Relaxed structures: I4/mmm In(101) on Fd-3m Fe3O4(111)

3 cells of In(101) on 1 of Fe3O4(111), with [13-1] along [10-1]; the film is strained by +2.8% and +2.2% in the plane and −4.2% along its normal. The learned potential PET-MAD placed the film on the substrate, for up to three pairs of terminations. DFT then relaxed up to 6 Å on each side of the interface, with the rest of the substrate held and the rest of the film rigid, and the same atoms of each slab alone.

The interface (Fe18In15O24), relaxed in r2SCAN+rVV10:
57
Lattice="5.8903 0 0 -2.9452 5.1012 0 0 0 40.32" pbc="T T F"
Fe 0 3.401 7.207
O 0 1.636 7.831
O -1.528 4.283 7.831
O 1.528 4.283 7.831
O 2.945 1.7 7.877
Fe 1.473 0.85 9.011
Fe 4.418 0.85 9.011
Fe 2.945 3.401 9.011
O 0 0 10.145
O 2.945 0.064 10.19
O 1.528 2.518 10.19
O 4.362 2.518 10.19
Fe 0 3.401 10.814
Fe 2.945 1.7 11.415
Fe 0 0 12.017
O 1.528 0.882 12.641
O 4.362 0.882 12.641
O 2.945 3.337 12.641
O 0 3.401 12.686
Fe 2.945 0 13.82
Fe -1.473 2.551 13.82
Fe 1.473 2.551 13.82
O 2.945 1.7 14.954
O 0 1.765 15
O -1.417 4.219 15
O 1.417 4.219 15
Fe 0 0.001 15.642
Fe 0 3.4 16.175
Fe 2.944 1.705 16.832
O -1.411 2.58 17.427
O 1.41 2.58 17.428
O -0.007 5.041 17.43
O 2.941 5.099 17.525
Fe -1.451 4.237 18.643
Fe 1.44 4.241 18.629
Fe 0.001 1.723 18.673
O -0.001 3.413 19.633
O 1.401 0.813 19.8
O 4.508 0.803 19.824
O 2.939 3.529 19.826
Fe 2.953 1.719 20.282
Fe 0.021 0.018 21.046
In 3.949 3.296 22.929
In 0.851 5.035 22.912
In 0.966 1.759 23.001
In 2.927 1.686 25.496
In 2.884 5.091 25.533
In -0.065 3.414 25.556
In 4.8 1.621 27.977
In 1.855 3.321 27.977
In -1.09 5.021 27.977
In 0.885 1.598 30.503
In 3.83 3.298 30.503
In 0.885 4.998 30.503
In 2.859 1.595 33.14
In -0.086 3.295 33.14
In 2.859 4.996 33.14

The strained slab of I4/mmm In(101) alone (In15), relaxed in r2SCAN+rVV10:
15
Lattice="5.8903 0 0 -2.9452 5.1012 0 0 0 24" pbc="T T F"
In 0.837 1.679 6.877
In 3.784 3.38 6.877
In 0.837 5.082 6.874
In 2.806 1.684 9.519
In -0.138 3.386 9.519
In 2.805 5.085 9.519
In 4.756 1.681 11.998
In 1.811 3.381 11.998
In -1.134 5.081 11.998
In 0.841 1.658 14.524
In 3.786 3.358 14.524
In 0.841 5.058 14.524
In 2.815 1.655 17.16
In -0.13 3.355 17.16
In 2.815 5.056 17.16

The interface (Fe18In15O24), relaxed in r2SCAN+rVV10:
57
Lattice="5.8903 0 0 -2.9452 5.1012 0 0 0 40.32" pbc="T T F"
Fe 0 0 7.012
Fe 0 3.401 7.613
O 0 1.636 8.237
O -1.528 4.283 8.237
O 1.528 4.283 8.237
O 2.945 1.7 8.282
Fe 1.473 0.85 9.417
Fe 4.418 0.85 9.417
Fe 2.945 3.401 9.417
O 0 0 10.551
O 2.945 0.064 10.596
O 1.528 2.518 10.596
O 4.362 2.518 10.596
Fe 0 3.401 11.22
Fe 2.945 1.7 11.821
Fe 0 0 12.422
O 1.528 0.882 13.046
O 4.362 0.882 13.046
O 2.945 3.337 13.046
O 0 3.401 13.092
Fe 2.945 0 14.226
Fe -1.473 2.551 14.226
Fe 1.473 2.551 14.226
O 2.945 1.7 15.36
O 0 1.765 15.406
O -1.417 4.219 15.406
O 1.417 4.219 15.406
Fe 2.945 5.096 16.04
Fe -0.002 3.4 16.632
Fe 2.944 1.692 17.238
O -0.002 0.01 17.906
O -1.433 2.593 17.884
O 1.43 2.598 17.868
O 0.004 5.019 17.85
Fe -0.005 1.695 19.044
Fe -1.485 4.25 19.088
Fe 1.479 4.249 19.075
O -0.008 3.368 20.135
O 1.369 0.788 20.196
O 4.483 0.799 20.205
O 2.937 3.501 20.267
Fe 2.923 1.69 20.671
In 5.801 0.009 21.97
In 0.126 3.321 22.364
In 2.584 1.242 23.377
In -1.453 4.346 25.441
In 4.753 1.119 25.477
In 1.501 3.012 25.582
In 0.576 1.238 28.066
In 3.521 2.938 28.066
In 0.576 4.639 28.066
In 2.551 1.215 30.592
In -0.394 2.915 30.592
In 2.551 4.616 30.592
In 4.525 1.212 33.228
In 1.58 2.913 33.228
In -1.365 4.613 33.228
